Relaxed structures: P42/nmc Zn3P2(100) on Fd-3m Si(110)

1 cell of Zn3P2(100) on 4 of Si(110), with [010] along [1-10]; the film is strained by −3.9% and −4.0% in the plane and +3.0% along its normal. The learned potential PET-MAD placed the film on the substrate, for up to three pairs of terminations. DFT then relaxed up to 6 Å on each side of the interface, with the rest of the substrate held and the rest of the film rigid, and the same atoms of each slab alone.

The strained slab of P42/nmc Zn3P2(100) alone (48 P and 72 Zn atoms), relaxed in r2SCAN+rVV10:
120
Lattice="7.6806 0 0 0 10.862 0 0 0 38.4" pbc="T T F"
P 2.021 10.672 6.689
P 5.638 10.673 6.69
Zn 3.83 9.231 6.853
Zn 7.67 0.737 7.081
Zn 3.829 1.042 7.41
P 7.669 2.52 8.607
P 7.668 7.838 8.692
P 3.828 7.852 8.701
Zn 1.56 9.711 8.76
Zn 6.1 9.714 8.762
P 3.825 2.746 8.899
Zn 1.96 6.741 9.204
Zn 5.695 6.74 9.205
Zn 1.806 3.604 9.256
Zn 5.847 3.598 9.255
Zn 7.669 1.048 10.437
Zn 3.825 1.111 10.602
Zn 3.83 9.017 10.821
Zn 7.668 7.058 10.915
P 1.914 5.27 10.984
P 5.749 5.265 10.981
P 1.909 10.639 10.961
P 5.744 10.644 10.961
Zn 3.83 3.968 11.239
Zn 7.673 4.091 11.437
Zn 1.919 1.288 13.024
Zn 5.731 1.296 13.023
P 3.822 2.518 13.022
P 7.667 2.479 13.019
Zn 2.121 6.43 13.026
Zn 5.522 6.416 13.023
P 7.66 7.889 13.029
P 3.828 8.005 13.019
Zn 1.689 9.439 13.023
Zn 5.959 9.444 13.022
Zn 3.822 4.008 14.79
Zn 7.672 3.972 14.797
P 1.914 5.284 15.101
P 5.74 5.269 15.096
Zn 7.657 6.84 15.102
Zn 3.831 9.116 15.061
P 1.902 10.681 15.067
P 5.75 10.686 15.065
Zn 3.824 1.126 15.369
Zn 7.668 1.08 15.384
P 3.825 2.62 17.144
P 7.67 2.582 17.139
Zn 1.894 3.812 17.15
Zn 5.761 3.802 17.147
Zn 2.116 6.533 17.139
Zn 5.535 6.516 17.136
P 7.663 7.957 17.144
P 3.833 8.074 17.138
Zn 1.686 9.537 17.142
Zn 5.967 9.542 17.141
Zn 3.822 1.127 18.921
Zn 7.667 1.09 18.903
P 1.911 5.29 19.182
P 5.738 5.274 19.18
Zn 7.655 6.847 19.188
Zn 3.829 9.12 19.214
P 1.898 10.681 19.216
P 5.751 10.686 19.215
Zn 3.82 4.023 19.506
Zn 7.67 3.981 19.489
Zn 1.919 1.288 21.26
Zn 5.731 1.296 21.259
P 3.822 2.518 21.258
P 7.667 2.479 21.255
Zn 2.121 6.43 21.262
Zn 5.522 6.416 21.259
P 7.66 7.889 21.265
P 3.828 8.005 21.255
Zn 1.689 9.439 21.259
Zn 5.959 9.444 21.258
Zn 3.822 4.008 23.026
Zn 7.672 3.972 23.033
P 1.914 5.284 23.337
P 5.74 5.269 23.332
Zn 7.657 6.84 23.338
Zn 3.831 9.116 23.296
P 1.902 10.681 23.303
P 5.75 10.686 23.301
Zn 3.824 1.126 23.605
Zn 7.668 1.08 23.62
P 3.825 2.62 25.38
P 7.67 2.582 25.375
Zn 1.894 3.812 25.385
Zn 5.761 3.802 25.383
Zn 2.116 6.533 25.375
Zn 5.535 6.516 25.372
P 7.663 7.957 25.38
P 3.833 8.074 25.374
Zn 1.686 9.537 25.378
Zn 5.967 9.542 25.377
Zn 3.829 0.999 26.947
Zn 7.675 1.102 27.134
P 1.895 5.319 27.416
P 5.756 5.311 27.417
P 1.918 10.683 27.437
P 5.744 10.692 27.436
Zn 3.84 8.897 27.48
Zn 7.661 6.95 27.589
Zn 7.668 3.973 27.765
Zn 3.824 4.078 27.959
Zn 2.02 1.525 29.102
Zn 5.629 1.534 29.1
Zn 1.852 9.2 29.203
Zn 5.803 9.218 29.21
P 7.667 2.346 29.467
Zn 2.248 6.267 29.591
Zn 5.419 6.273 29.59
P 3.83 8.126 29.706
P 7.663 8.103 29.726
P 3.822 2.612 29.787
Zn 7.673 4.047 30.952
Zn 3.825 4.395 31.331
P 1.789 5.295 31.648
P 5.868 5.287 31.645
Zn 7.665 6.73 31.581
